Relaxed structures from a DFT study of an O vacancy near the interface of amorphous SiO2 on amorphous InGaZnO4 (model 2)

They can include metastable forms and reference structures, such as a clean host or a free molecule. Learned potentials proposed many of the starting structures, and made any amorphous part.

A periodic cell (Ga20In20O149Si35Zn20), relaxed in r2SCAN:
244
Lattice="11 0 0 0 11 0 0 0 26.7144" pbc="T T T"
In 8.436 5.854 0.113
Zn 9.03 1.175 0.228
O 6.982 1.492 0.154
O 3.443 9.053 0.171
O 7.257 3.999 0.536
Zn 10.732 3.517 0.622
O 6.722 6.977 0.703
O 6.744 9.534 0.898
Zn 5.882 0.25 1.029
O 9.717 10.544 0.982
Ga 2.495 10.507 1.135
Zn 2.601 7.555 1.238
O 9.649 7.771 1.17
Zn 2.362 2.536 1.738
O 3.933 6.251 1.666
O 4.194 0.059 1.793
O 9.534 2.411 1.789
O 1.353 9.175 1.817
O 1.026 4.065 2.02
O 9.087 5.335 2.106
O 1.596 0.849 2.177
In 8.445 9.232 2.223
Zn 10.674 6.603 2.319
Zn 10.542 0.717 2.456
In 5.71 6.661 2.543
In 7.881 3.445 2.572
O 1.455 6.833 2.924
O 3.546 3.336 2.952
In 2.819 5.244 3.17
O 6.586 1.993 3.33
O 7.452 7.648 3.426
Ga 4.533 10.266 3.457
O 8.916 10.803 3.524
O 6.737 5.077 3.618
Ga 1.587 8.594 3.637
O 3.493 8.765 3.691
O 6.337 10.193 3.744
In 0.04 3.613 3.785
Ga 8.477 5.991 3.834
Zn 4.807 2.394 4.022
Zn 1.89 0.84 4.284
O 0.13 1.645 4.259
Ga 7.342 0.666 4.412
O 9.127 4.082 4.399
O 4.422 6.268 4.388
O 10.044 6.773 4.412
O 3.837 0.632 4.489
O 0.885 10.022 4.622
Zn 10.056 0.086 5.148
O 1.523 4.648 5.063
Zn 6.866 8.683 5.092
Ga 5.709 5.153 5.306
Ga 3.695 7.718 5.431
O 1.768 7.782 5.528
O 8.606 1.347 5.631
O 4.548 3.653 5.586
O 5.008 9.015 5.943
Ga 2.745 3.627 6.121
In 0.223 6.341 6.103
O 6.634 6.74 6.101
O 8.284 9.577 6.086
O 6.152 0.974 6.215
O 2.335 1.81 6.271
In 9.013 3.249 6.4
O 7.021 4.232 6.386
In 4.285 0.073 6.503
Ga 1.063 9.487 6.461
O 10.957 10.976 6.933
O 3.957 6.674 7.008
O 9.531 5.316 7.104
Zn 6.125 2.699 7.244
Zn 7.832 0.394 7.274
Ga 7.714 5.799 7.305
O 2.669 9.885 7.251
Ga 0.864 1.491 7.405
O 10.862 3.026 7.409
O 10.843 8.322 7.428
Zn 5.546 7.752 7.469
Ga 9.023 8.842 7.564
O 2.786 4.119 7.884
O 8.02 2.275 8.115
O 1.046 6.1 8.162
Ga 2.952 5.959 8.346
O 8.178 7.405 8.343
O 4.402 0.617 8.573
Zn 10.976 4.514 8.654
Zn 3.319 2.506 8.85
O 8.346 10.13 8.771
O 5.382 3.066 8.983
O 7.17 5.243 9.049
O 5.397 8.734 9.039
O 1.647 1.437 9.076
Ga 0.638 7.814 9.208
In 3.519 9.711 9.16
O 2.552 7.743 9.53
Ga 8.581 2.698 9.795
O 4.148 5.756 9.795
Ga 8.69 6.173 9.801
Ga 5.633 4.646 9.902
O 0.479 9.571 10.015
Zn 9.812 10.574 10
O 9.472 4.383 10.136
O 9.941 1.507 10.157
O 10.307 7.063 10.22
In 7.015 8.949 10.282
In 5.263 1.342 10.406
Ga 0.673 1.993 10.508
O 3.673 2.636 10.83
O 1.026 3.81 10.829
O 3.473 10.589 11.045
O 7.335 2.154 11.084
Ga 3.683 7.079 11.116
O 7.862 7.123 11.166
O 6.078 10.625 11.299
O 8.714 9.738 11.507
Ga 2.725 3.909 11.647
O 5.896 4.74 11.733
In 1.548 10.111 11.72
Zn 10.56 4.671 11.9
O 5.286 7.863 11.857
O 0.895 1.099 12.088
O 2.975 5.679 12.227
In 9.646 7.947 12.23
O 2.688 8.262 12.26
In 7.623 0.399 12.425
Zn 6.913 3.389 12.656
In 4.383 9.647 12.743
O 10.763 6.299 12.836
In 6.676 6.413 12.759
Zn 1.457 7.028 13.145
O 0.286 9.067 13.278
O 2.594 3.404 13.419
O 6.184 1.834 13.478
O 8.073 4.734 13.517
O 10.335 3.464 13.602
O 8.984 0.726 13.836
O 8.159 7.577 13.822
O 2.432 10.487 13.782
In 0.945 2.097 13.88
O 5.598 10.472 14.18
In 3.466 5.062 14.253
O 5.278 6.204 14.403
Si 1.127 9.849 14.464
Si 9.167 4.099 14.566
Si 5.613 0.988 14.748
O 0.163 0.064 14.991
O 2.162 6.488 15.052
Si 9.52 10.987 15.135
O 4.156 1.535 15.222
O 8.953 9.501 15.329
O 8.288 3.034 15.425
Si 8.165 8.105 15.351
O 4.02 8.221 15.6
O 1.634 2.46 15.729
O 9.845 5.017 15.743
Si 5.296 7.223 15.699
O 1.427 8.9 15.73
O 6.599 8.134 15.797
O 6.597 1.149 16.044
Si 2.511 7.75 16.026
Si 3.159 2.399 16.135
O 3.866 3.977 16.162
O 9.19 0.797 16.486
Si 7.982 1.863 16.49
O 8.876 7.242 16.501
O 5.09 6.212 16.949
Si 9.392 5.833 17.074
Si 4.647 4.737 17.428
O 2.528 7.481 17.604
O 3.177 1.917 17.664
O 5.913 3.879 17.859
O 8.219 5.075 17.893
O 7.977 2.429 18.005
O 10.551 6.142 18.164
O 0.789 0.758 18.527
Si 7.396 3.838 18.518
O 3.646 4.833 18.665
Si 2.079 1.748 18.829
Si 2.566 7.908 19.164
O 1.471 3.171 19.289
O 2.952 9.458 19.383
O 9.997 9.723 19.373
Si 10.944 0.02 19.712
Si 10.866 6.508 19.719
O 1.137 7.5 19.774
O 3 1.071 19.984
O 3.664 7.067 19.983
O 7.368 3.885 20.129
Si 3.819 5.478 20.152
O 9.944 1.049 20.498
O 0.15 5.109 20.506
O 9.705 7.365 20.472
Si 2.686 10.584 20.533
Si 1.31 3.986 20.677
O 5.28 5.278 20.736
Si 9.361 8.936 20.689
O 1.093 10.555 20.785
O 2.683 4.772 21.051
O 7.782 9.045 21.083
Si 6.499 4.459 21.379
O 1.057 2.858 21.808
O 9.948 9.883 21.942
O 3.535 10.355 21.856
Si 9.503 0.499 21.97
O 5.857 3.25 22.239
O 7.917 0.398 22.297
O 7.344 5.463 22.288
Si 7.473 9.812 22.541
O 5.879 9.733 22.776
O 10.172 1.479 23.052
Si 4.534 10.559 23.096
Si 0.572 2.275 23.223
O 4.945 1.089 23.384
O 9.598 4.909 23.431
O 8.892 7.362 23.386
Si 8.278 5.863 23.547
Si 5.324 2.632 23.616
O 1.512 1.25 24.069
O 3.952 3.337 24.188
Si 8.805 8.763 24.23
O 0.552 3.507 24.251
O 0.893 6.037 24.267
O 3.789 9.973 24.401
Si 10.776 4.883 24.512
O 6.476 2.869 24.748
O 3.146 7.397 24.788
O 10.216 9.313 24.777
O 7.572 5.688 24.96
Si 2.013 6.396 25.378
Si 3.912 8.702 25.387
O 5.487 8.363 25.465
O 8.039 8.386 25.649
Si 1.238 1.284 25.684
Si 3.466 3.548 25.718
O 2.739 4.984 25.878
O 10.239 4.905 26.061
O 10.805 1.849 26.191
O 2.404 2.381 26.299
O 1.509 10.813 26.283
Si 6.383 2.962 26.371
Si 6.688 8.327 26.509
O 1.248 7.161 26.583
O 4.777 3.242 26.665
In 10.933 9.057 26.703

A periodic cell (Ga20In20O149Si35Zn20, charge +2), relaxed in r2SCAN:
244
Lattice="11 0 0 0 11 0 0 0 26.7144" pbc="T T T"
In 0.075 8.949 0.115
O 3.386 9.072 0.055
O 7.061 1.517 0.183
Zn 9.033 1.093 0.266
In 8.556 5.895 0.299
O 7.27 4.093 0.459
Zn 10.691 3.505 0.623
O 6.958 7.161 0.734
O 9.772 10.453 0.976
O 6.691 9.654 1.071
Ga 2.542 10.529 1.081
Zn 2.708 7.548 1.24
O 9.709 7.693 1.222
Zn 6.043 0.501 1.472
O 4.06 6.27 1.657
O 4.221 0.013 1.807
O 9.503 2.374 1.786
Zn 2.314 2.533 1.775
O 1.453 9.148 1.81
O 0.993 4.045 2.002
O 1.595 0.828 2.113
O 9.157 5.256 2.191
In 8.476 9.188 2.273
Zn 10.744 6.533 2.428
Zn 10.554 0.695 2.462
In 7.887 3.403 2.601
In 5.803 6.681 2.571
O 3.615 3.346 2.839
O 1.547 6.812 2.915
O 6.546 1.843 3.177
In 2.918 5.242 3.183
O 7.523 7.603 3.482
Ga 4.527 10.22 3.471
O 8.918 10.793 3.52
O 6.769 5.027 3.617
Ga 1.638 8.557 3.663
O 3.527 8.712 3.716
In 0.065 3.605 3.819
O 6.331 10.155 3.802
Ga 8.517 5.92 3.926
Zn 4.77 2.354 4
O 0.15 1.616 4.223
Zn 1.893 0.8 4.318
O 9.13 4.024 4.432
O 4.476 6.257 4.392
O 10.112 6.701 4.429
O 3.839 0.603 4.493
Ga 7.326 0.627 4.464
O 0.902 9.985 4.615
O 1.566 4.62 5.048
Zn 10.059 0.07 5.155
Zn 6.883 8.652 5.153
Ga 5.719 5.122 5.333
O 4.539 3.626 5.524
O 1.796 7.75 5.547
Ga 3.725 7.686 5.468
O 8.616 1.35 5.62
O 5.026 8.986 5.985
Ga 2.758 3.595 6.134
O 6.664 6.713 6.103
O 8.323 9.566 6.098
O 6.171 0.962 6.199
In 0.252 6.315 6.168
O 2.335 1.781 6.264
O 7.014 4.2 6.408
In 4.306 0.046 6.519
In 9.041 3.234 6.452
Ga 1.078 9.465 6.474
O 10.973 10.963 6.921
O 4 6.614 7.015
O 9.534 5.298 7.093
Zn 7.875 0.373 7.295
Zn 6.163 2.659 7.296
Ga 7.725 5.774 7.329
O 2.682 9.869 7.261
Ga 0.884 1.466 7.43
O 10.901 3.017 7.436
O 10.867 8.298 7.446
Zn 5.568 7.715 7.51
Ga 9.043 8.818 7.59
O 2.815 4.09 7.89
O 8.049 2.243 8.134
O 1.072 6.066 8.196
Ga 2.98 5.933 8.366
O 8.186 7.382 8.356
O 4.429 0.598 8.58
Zn 0.072 4.452 8.753
O 8.37 10.108 8.788
Zn 3.342 2.487 8.876
O 5.398 3.038 9.013
O 1.672 1.412 9.095
O 7.189 5.214 9.071
O 5.41 8.719 9.063
Ga 0.664 7.801 9.241
In 3.529 9.7 9.179
O 2.577 7.727 9.538
Ga 8.604 2.677 9.821
O 4.167 5.737 9.812
Ga 8.709 6.152 9.822
Ga 5.648 4.623 9.927
O 0.514 9.561 10.039
Zn 9.836 10.546 10.023
O 9.964 1.483 10.174
O 9.492 4.362 10.155
O 10.321 7.055 10.234
In 7.023 8.926 10.317
In 5.259 1.308 10.444
Ga 0.698 1.962 10.534
O 1.04 3.798 10.809
O 3.68 2.622 10.857
O 7.349 2.134 11.095
Ga 3.701 7.069 11.131
O 3.498 10.588 11.065
O 7.879 7.099 11.19
O 6.101 10.604 11.336
O 8.737 9.721 11.529
Ga 2.733 3.9 11.667
O 5.887 4.727 11.761
In 1.572 10.103 11.757
Zn 10.575 4.649 11.919
O 5.305 7.849 11.873
O 0.918 1.092 12.122
O 2.979 5.673 12.237
In 9.656 7.925 12.255
O 2.71 8.258 12.277
In 7.666 0.392 12.432
Zn 6.903 3.366 12.659
In 6.682 6.398 12.784
In 4.412 9.638 12.761
O 10.777 6.279 12.85
Zn 1.462 7.036 13.16
O 0.297 9.045 13.316
O 2.58 3.413 13.446
O 6.221 1.8 13.494
O 8.07 4.708 13.514
O 10.34 3.43 13.611
O 2.436 10.473 13.82
O 8.98 0.744 13.884
In 0.964 2.081 13.925
O 8.157 7.574 13.852
O 5.607 10.444 14.226
In 3.467 5.077 14.261
O 5.272 6.222 14.44
Si 1.128 9.839 14.501
Si 9.165 4.078 14.555
Si 5.644 0.966 14.767
O 0.163 0.059 15.025
O 2.162 6.49 15.083
O 4.189 1.539 15.218
Si 9.52 10.998 15.175
Si 8.153 8.121 15.37
O 8.935 9.519 15.371
O 8.301 3.051 15.477
O 9.846 5.039 15.694
Si 5.288 7.235 15.74
O 4.007 8.227 15.68
O 1.675 2.427 15.783
O 6.595 8.14 15.84
O 1.415 8.901 15.783
O 6.61 1.15 16.08
Si 3.213 2.401 16.141
Si 2.494 7.745 16.067
O 3.9 3.983 16.175
O 9.202 0.808 16.539
Si 7.988 1.874 16.529
O 8.878 7.266 16.53
Si 9.401 5.834 17.021
O 5.087 6.226 17
Si 4.641 4.749 17.454
O 3.288 1.938 17.689
O 2.479 7.457 17.655
O 5.907 3.92 17.949
O 8.253 5.088 17.894
O 7.961 2.448 18.054
O 10.603 6.113 18.08
O 0.939 0.648 18.406
Si 7.41 3.881 18.538
O 3.61 4.817 18.679
Si 2.142 1.725 18.784
O 1.414 3.093 19.247
Si 2.495 7.864 19.21
O 10.114 9.66 19.175
O 2.87 9.415 19.46
Si 0.031 10.972 19.545
Si 10.823 6.447 19.639
O 1.046 7.477 19.821
O 2.965 1.047 20.012
O 9.943 1.034 20.146
O 3.563 7.014 20.064
O 7.526 9.088 20.143
O 7.411 4.013 20.169
Si 3.732 5.419 20.18
Si 9.165 8.863 20.209
O 9.547 7.31 20.282
O 0.055 5.053 20.444
Si 1.211 3.914 20.626
Si 2.628 10.573 20.572
O 5.183 5.224 20.813
O 0.999 10.555 20.809
O 2.582 4.679 21.041
O 7.558 0.665 21.406
Si 6.455 4.463 21.398
Si 7.296 10.045 21.444
Si 9.193 0.678 21.507
O 9.134 9.924 21.645
O 0.86 2.795 21.745
O 3.553 10.38 21.859
O 5.944 3.187 22.23
O 7.188 5.502 22.428
O 6.047 9.715 22.361
O 9.846 1.388 22.763
O 8.418 7.875 23.042
Si 4.697 10.49 22.979
Si 0.242 2.206 23.105
O 9.669 5.453 23.277
Si 8.284 6.244 23.302
O 5.199 0.97 23.36
Si 5.433 2.551 23.611
O 1.189 1.236 23.992
O 10.911 3.417 24.068
O 4.018 3.164 24.152
O 1.04 5.782 24.29
O 4.083 9.788 24.268
Si 10.677 4.943 24.452
O 6.573 2.906 24.73
O 3.174 7.311 24.748
Si 8.78 8.183 24.651
O 8.145 6.588 24.954
O 10.295 8.459 24.954
Si 2.114 6.259 25.404
Si 3.962 8.596 25.355
Si 1.156 1.257 25.64
O 5.484 8.157 25.627
O 7.825 9.094 25.559
Si 3.53 3.411 25.686
O 2.908 4.884 25.87
O 10.13 4.897 25.994
O 10.765 1.842 26.213
O 2.377 2.313 26.168
O 1.473 10.78 26.209
Si 6.451 2.947 26.366
O 4.827 3.092 26.636
O 1.357 6.998 26.622
Si 6.679 8.542 26.61

A periodic cell (Ga20In20O149Si35Zn20, charge +1, net moment 1 μB), relaxed in r2SCAN:
244
Lattice="11 0 0 0 11 0 0 0 26.7144" pbc="T T T"
O 3.375 9.09 0.043
In 0.064 8.97 0.108
O 7.043 1.532 0.152
Zn 9.017 1.11 0.253
In 8.548 5.919 0.3
O 7.264 4.115 0.431
Zn 10.68 3.521 0.621
O 6.947 7.189 0.715
O 9.763 10.473 0.962
O 6.687 9.687 1.058
Ga 2.533 10.553 1.072
Zn 2.69 7.567 1.241
O 9.701 7.707 1.202
Zn 6.041 0.533 1.478
O 4.044 6.292 1.65
O 4.212 0.032 1.792
O 9.481 2.388 1.76
Zn 2.299 2.558 1.801
O 1.446 9.171 1.798
O 0.979 4.064 1.994
O 1.577 0.85 2.094
O 9.14 5.276 2.191
In 8.472 9.208 2.273
Zn 10.725 6.555 2.438
Zn 10.537 0.728 2.456
In 7.879 3.426 2.602
In 5.785 6.716 2.571
O 3.624 3.375 2.827
O 1.532 6.838 2.912
O 6.536 1.855 3.159
In 2.912 5.268 3.186
O 7.515 7.628 3.478
Ga 4.515 10.242 3.46
O 8.911 10.822 3.512
O 6.75 5.05 3.616
Ga 1.625 8.584 3.659
O 3.515 8.736 3.71
In 0.066 3.648 3.837
O 6.319 10.174 3.798
Ga 8.499 5.945 3.93
Zn 4.766 2.377 3.994
O 0.144 1.647 4.215
Zn 1.881 0.822 4.312
O 9.113 4.049 4.433
O 4.463 6.281 4.402
O 10.096 6.728 4.434
O 3.825 0.628 4.479
Ga 7.317 0.645 4.455
O 0.89 10.014 4.612
Zn 10.056 0.102 5.149
O 1.579 4.651 5.057
Zn 6.869 8.672 5.15
Ga 5.716 5.144 5.33
O 4.548 3.636 5.533
Ga 3.714 7.711 5.471
O 1.788 7.785 5.548
O 8.602 1.366 5.617
O 5.011 9.012 5.99
Ga 2.764 3.612 6.136
O 6.657 6.738 6.114
O 8.304 9.589 6.103
O 6.156 0.986 6.196
In 0.256 6.336 6.159
O 2.338 1.795 6.276
In 9.026 3.25 6.444
O 7.01 4.228 6.419
In 4.284 0.079 6.512
Ga 1.068 9.488 6.473
O 10.962 10.985 6.924
O 3.985 6.647 7.029
O 9.533 5.314 7.133
Zn 7.853 0.392 7.286
Zn 6.142 2.685 7.289
Ga 7.715 5.797 7.341
O 2.666 9.899 7.268
Ga 0.88 1.485 7.434
O 10.886 3.027 7.43
Zn 5.557 7.744 7.513
O 10.86 8.321 7.456
Ga 9.038 8.841 7.586
O 2.819 4.105 7.894
O 8.036 2.262 8.135
O 1.069 6.093 8.208
Ga 2.972 5.942 8.371
O 8.18 7.412 8.371
O 4.419 0.621 8.584
Zn 10.995 4.507 8.693
O 8.366 10.134 8.79
Zn 3.334 2.504 8.884
O 5.397 3.058 9.022
O 1.657 1.435 9.107
O 7.177 5.245 9.089
O 5.402 8.738 9.076
Ga 0.66 7.822 9.245
In 3.523 9.723 9.178
O 2.574 7.754 9.559
Ga 8.595 2.706 9.816
O 4.149 5.749 9.828
Ga 8.702 6.182 9.83
Ga 5.636 4.643 9.937
O 0.513 9.582 10.048
Zn 9.845 10.574 10.006
O 9.948 1.509 10.195
O 9.485 4.389 10.16
O 10.319 7.077 10.251
In 7.037 8.96 10.299
In 5.255 1.323 10.442
Ga 0.684 1.997 10.541
O 3.68 2.643 10.868
O 1.037 3.816 10.856
O 7.346 2.166 11.102
Ga 3.687 7.098 11.132
O 3.501 10.615 11.071
O 7.876 7.133 11.202
O 6.109 10.624 11.35
O 8.751 9.752 11.529
Ga 2.735 3.922 11.676
O 5.871 4.752 11.778
In 1.573 10.13 11.762
Zn 10.577 4.688 11.915
O 5.291 7.862 11.888
O 0.906 1.113 12.128
O 2.963 5.702 12.247
In 9.656 7.955 12.256
O 2.704 8.289 12.296
In 7.695 0.43 12.41
Zn 6.89 3.388 12.664
In 6.675 6.427 12.784
In 4.425 9.665 12.753
O 10.764 6.305 12.874
Zn 1.453 7.063 13.159
O 0.292 9.073 13.333
O 6.233 1.811 13.504
O 2.602 3.435 13.464
O 8.058 4.729 13.531
O 10.335 3.45 13.621
O 2.428 10.513 13.833
O 8.97 0.764 13.906
In 0.971 2.111 13.92
O 8.15 7.604 13.864
In 3.474 5.115 14.256
O 5.584 10.457 14.254
O 5.278 6.253 14.46
Si 1.125 9.87 14.51
Si 9.161 4.097 14.559
Si 5.644 0.982 14.772
O 0.159 0.083 15.047
O 2.162 6.515 15.093
Si 9.519 0.02 15.19
O 4.195 1.574 15.222
Si 8.15 8.146 15.381
O 8.937 9.541 15.398
O 8.299 3.074 15.492
O 9.845 5.057 15.701
O 4.007 8.253 15.706
O 1.671 2.452 15.787
Si 5.289 7.264 15.756
O 1.418 8.931 15.795
O 6.596 8.169 15.866
O 6.606 1.168 16.093
Si 3.211 2.433 16.136
Si 2.491 7.769 16.073
O 3.898 4.014 16.181
Si 7.983 1.893 16.536
O 8.875 7.285 16.539
O 9.198 0.829 16.557
Si 9.399 5.854 17.023
O 5.091 6.254 17.019
Si 4.638 4.776 17.459
O 3.285 1.962 17.685
O 2.467 7.471 17.662
O 8.252 5.109 17.9
O 5.901 3.944 17.959
O 7.952 2.467 18.064
O 10.602 6.131 18.082
O 0.928 0.672 18.398
Si 7.405 3.903 18.542
O 3.603 4.841 18.682
Si 2.133 1.75 18.772
O 1.407 3.119 19.235
Si 2.484 7.884 19.213
O 10.106 9.677 19.17
O 2.859 9.437 19.455
Si 0.02 10.993 19.535
Si 10.818 6.466 19.641
O 1.036 7.501 19.828
O 2.953 1.07 20.003
O 9.927 1.052 20.134
O 3.55 7.037 20.072
O 7.52 9.101 20.144
O 7.41 4.04 20.172
Si 3.726 5.442 20.183
Si 9.16 8.881 20.207
O 9.54 7.328 20.28
O 0.052 5.073 20.444
Si 1.206 3.931 20.621
Si 2.618 10.597 20.565
O 5.179 5.254 20.809
O 0.987 10.578 20.801
O 2.578 4.694 21.04
O 7.546 0.675 21.4
Si 6.449 4.487 21.398
Si 7.289 10.055 21.447
Si 9.181 0.697 21.498
O 9.131 9.944 21.638
O 0.852 2.803 21.726
O 3.547 10.402 21.846
O 5.929 3.204 22.211
O 7.179 5.522 22.43
O 6.034 9.728 22.356
O 9.831 1.414 22.749
O 8.4 7.904 23.029
Si 4.686 10.51 22.974
Si 0.231 2.227 23.094
O 5.193 0.99 23.343
O 9.665 5.489 23.261
Si 8.276 6.272 23.297
Si 5.422 2.572 23.599
O 1.176 1.254 23.974
O 10.9 3.448 24.038
O 4.007 3.185 24.131
O 1.037 5.805 24.271
O 4.061 9.812 24.255
Si 10.67 4.972 24.441
Si 8.771 8.212 24.642
O 6.566 2.931 24.707
O 3.174 7.331 24.73
O 8.139 6.617 24.942
O 10.288 8.49 24.93
Si 3.954 8.618 25.348
Si 2.111 6.283 25.39
O 7.817 9.127 25.543
Si 1.146 1.279 25.628
O 5.482 8.196 25.605
Si 3.52 3.431 25.669
O 2.906 4.907 25.846
O 10.121 4.92 25.976
O 2.367 2.335 26.135
O 10.752 1.865 26.186
O 1.469 10.802 26.19
Si 6.446 2.968 26.348
O 4.82 3.114 26.61
O 1.353 7.023 26.601
Si 6.672 8.574 26.602

A periodic cell (Ga20In20O149Si35Zn20, charge +1, net moment 1 μB), relaxed in r2SCAN:
244
Lattice="11 0 0 0 11 0 0 0 26.7144" pbc="T T T"
In 8.391 5.942 0.137
In 0.095 8.978 0.135
O 3.393 9.101 0.099
Zn 9.139 1.207 0.283
O 7.143 1.485 0.251
O 7.361 4.027 0.464
Zn 10.655 3.707 0.658
O 6.729 7.086 0.772
O 9.829 10.538 0.969
O 6.747 9.646 1.075
Ga 2.562 10.604 1.088
Zn 2.688 7.575 1.231
O 9.72 7.767 1.246
Zn 6.087 0.477 1.499
Zn 2.33 2.615 1.747
O 3.986 6.273 1.702
O 4.248 0.051 1.817
O 1.46 9.219 1.801
O 9.585 2.465 1.854
O 1.003 4.152 2.039
O 9.076 5.344 2.106
O 1.631 0.895 2.169
In 8.517 9.229 2.266
Zn 10.702 6.543 2.393
Zn 10.591 0.736 2.478
In 7.886 3.453 2.573
In 5.729 6.701 2.622
O 3.566 3.377 2.928
O 1.493 6.874 2.911
O 6.555 1.898 3.197
In 2.839 5.279 3.203
O 7.493 7.647 3.478
Ga 4.522 10.251 3.479
O 8.923 10.834 3.516
O 6.739 5.058 3.626
Ga 1.622 8.601 3.649
O 3.519 8.743 3.722
In 0.036 3.61 3.802
O 6.33 10.206 3.793
Ga 8.488 5.975 3.871
Zn 4.781 2.389 4.011
Zn 1.908 0.847 4.303
O 0.151 1.644 4.271
O 9.115 4.077 4.406
O 4.437 6.273 4.426
O 10.08 6.732 4.42
O 3.848 0.632 4.506
Ga 7.329 0.669 4.46
O 0.899 10.02 4.613
O 1.537 4.65 5.065
Zn 6.881 8.687 5.135
Zn 10.056 0.094 5.156
Ga 5.713 5.143 5.334
Ga 3.706 7.721 5.48
O 1.78 7.78 5.546
O 8.615 1.377 5.622
O 4.552 3.64 5.571
O 5.026 9.015 5.979
Ga 2.752 3.626 6.131
In 0.237 6.337 6.141
O 6.646 6.738 6.11
O 8.315 9.597 6.095
O 6.17 0.986 6.204
O 2.343 1.81 6.273
In 9.03 3.266 6.429
O 7.022 4.228 6.403
In 4.304 0.071 6.521
Ga 1.072 9.486 6.467
O 10.967 10.979 6.925
O 3.977 6.667 7.036
O 9.533 5.32 7.106
Zn 7.864 0.404 7.294
Zn 6.145 2.694 7.274
Ga 7.721 5.802 7.32
O 2.68 9.883 7.256
Ga 0.876 1.49 7.412
O 10.885 3.034 7.421
O 10.854 8.322 7.44
Zn 5.568 7.743 7.505
Ga 9.035 8.847 7.584
O 2.801 4.118 7.89
O 8.036 2.273 8.124
O 1.056 6.093 8.185
Ga 2.96 5.958 8.368
O 8.179 7.41 8.351
O 4.425 0.607 8.582
Zn 0.033 4.487 8.714
O 8.357 10.133 8.786
Zn 3.334 2.505 8.86
O 5.388 3.056 9.001
O 1.666 1.426 9.075
O 7.172 5.245 9.06
O 5.402 8.73 9.068
Ga 0.648 7.816 9.228
In 3.522 9.709 9.174
O 2.561 7.742 9.544
Ga 8.591 2.692 9.812
O 4.149 5.748 9.815
Ga 8.695 6.171 9.812
Ga 5.636 4.641 9.913
O 0.496 9.572 10.032
Zn 9.824 10.566 10.024
O 9.476 4.379 10.141
O 9.956 1.502 10.156
O 10.308 7.067 10.226
In 7.019 8.943 10.312
In 5.255 1.322 10.435
Ga 0.691 1.978 10.509
O 3.67 2.627 10.841
O 1.034 3.809 10.799
O 7.338 2.138 11.089
Ga 3.693 7.078 11.136
O 3.488 10.589 11.062
O 7.866 7.114 11.181
O 6.088 10.615 11.336
O 8.726 9.732 11.525
Ga 2.73 3.914 11.646
O 5.878 4.733 11.745
In 1.562 10.1 11.747
Zn 10.565 4.661 11.895
O 5.294 7.855 11.883
O 0.903 1.087 12.088
O 2.975 5.679 12.239
In 9.65 7.934 12.248
O 2.701 8.263 12.279
In 7.646 0.397 12.442
Zn 6.887 3.371 12.65
O 10.773 6.286 12.834
In 6.678 6.399 12.775
In 4.399 9.646 12.767
Zn 1.461 7.026 13.16
O 0.292 9.047 13.311
O 2.584 3.403 13.416
O 6.195 1.811 13.491
O 8.063 4.713 13.487
O 10.32 3.429 13.561
O 8.16 7.568 13.838
O 2.425 10.487 13.805
O 9.005 0.743 13.852
In 0.942 2.084 13.877
O 5.598 10.457 14.227
In 3.466 5.05 14.263
O 5.287 6.175 14.435
Si 9.157 4.072 14.523
Si 1.128 9.838 14.495
Si 5.616 0.982 14.77
O 0.159 0.046 15.03
O 2.169 6.481 15.061
O 4.152 1.538 15.211
Si 9.514 10.996 15.158
O 8.907 9.526 15.338
O 8.286 3.038 15.427
Si 8.178 8.101 15.363
O 4.036 8.202 15.634
O 1.623 2.468 15.723
O 9.853 5.012 15.662
Si 5.303 7.193 15.733
O 1.447 8.895 15.764
O 6.625 8.074 15.853
Si 2.522 7.733 16.043
O 6.585 1.177 16.078
Si 3.148 2.386 16.127
O 3.86 3.957 16.193
O 9.179 0.809 16.51
Si 7.979 1.885 16.511
O 8.971 7.267 16.487
Si 9.433 5.817 16.997
O 5.064 6.195 16.99
Si 4.634 4.716 17.46
O 3.142 1.857 17.643
O 2.531 7.43 17.621
O 8.23 5.114 17.829
O 5.919 3.893 17.909
O 7.996 2.476 18.025
O 10.647 6.013 18.052
O 0.715 0.729 18.497
Si 7.421 3.9 18.514
O 3.64 4.775 18.71
Si 2.025 1.7 18.786
Si 2.535 7.838 19.182
O 10.029 9.592 19.2
O 1.426 3.119 19.256
O 2.912 9.389 19.413
Si 10.87 6.383 19.612
Si 10.885 10.929 19.639
O 1.087 7.43 19.761
O 2.928 1.022 19.951
O 3.597 6.99 20.045
O 7.423 4.051 20.131
Si 3.764 5.398 20.206
O 9.616 7.182 20.272
Si 9.347 8.755 20.434
O 9.769 0.791 20.483
O 0.098 5.029 20.467
Si 2.617 10.548 20.515
Si 1.242 3.9 20.656
O 7.715 8.851 20.701
O 1.017 10.508 20.75
O 5.207 5.219 20.852
O 2.619 4.658 21.072
Si 6.547 4.547 21.406
O 0.854 2.793 21.763
O 9.906 9.537 21.793
O 3.472 10.388 21.846
Si 9.467 0.141 21.95
Si 7.306 9.363 22.183
O 6.103 3.283 22.309
O 7.338 5.69 22.26
O 7.906 10.875 22.384
O 5.763 9.444 22.556
O 10.134 1.123 23.023
Si 4.579 10.495 22.994
O 5.201 0.975 23.214
Si 0.216 2.338 23.168
O 8.038 8.184 23.289
O 9.654 6.095 23.531
Si 8.06 6.37 23.529
Si 5.514 2.522 23.6
O 10.506 3.634 23.807
O 1.369 1.722 24.128
O 4.124 3.157 24.203
O 1.123 5.698 24.297
O 3.863 9.985 24.337
Si 10.61 5.127 24.427
Si 8.943 9.087 24.598
O 6.646 2.734 24.757
O 3.237 7.396 24.759
O 7.462 6.061 24.946
O 10.475 8.798 24.863
Si 2.185 6.3 25.374
Si 3.956 8.735 25.359
O 5.554 8.5 25.53
Si 1.249 1.479 25.73
Si 3.658 3.498 25.723
O 3.073 4.99 25.849
O 8.103 8.597 25.881
O 10.135 5.045 25.996
O 10.829 2.05 26.248
O 1.556 10.981 26.231
O 2.472 2.489 26.339
Si 6.533 2.893 26.374
O 1.378 7.031 26.573
O 4.933 3.135 26.679
Si 6.677 8.487 26.66
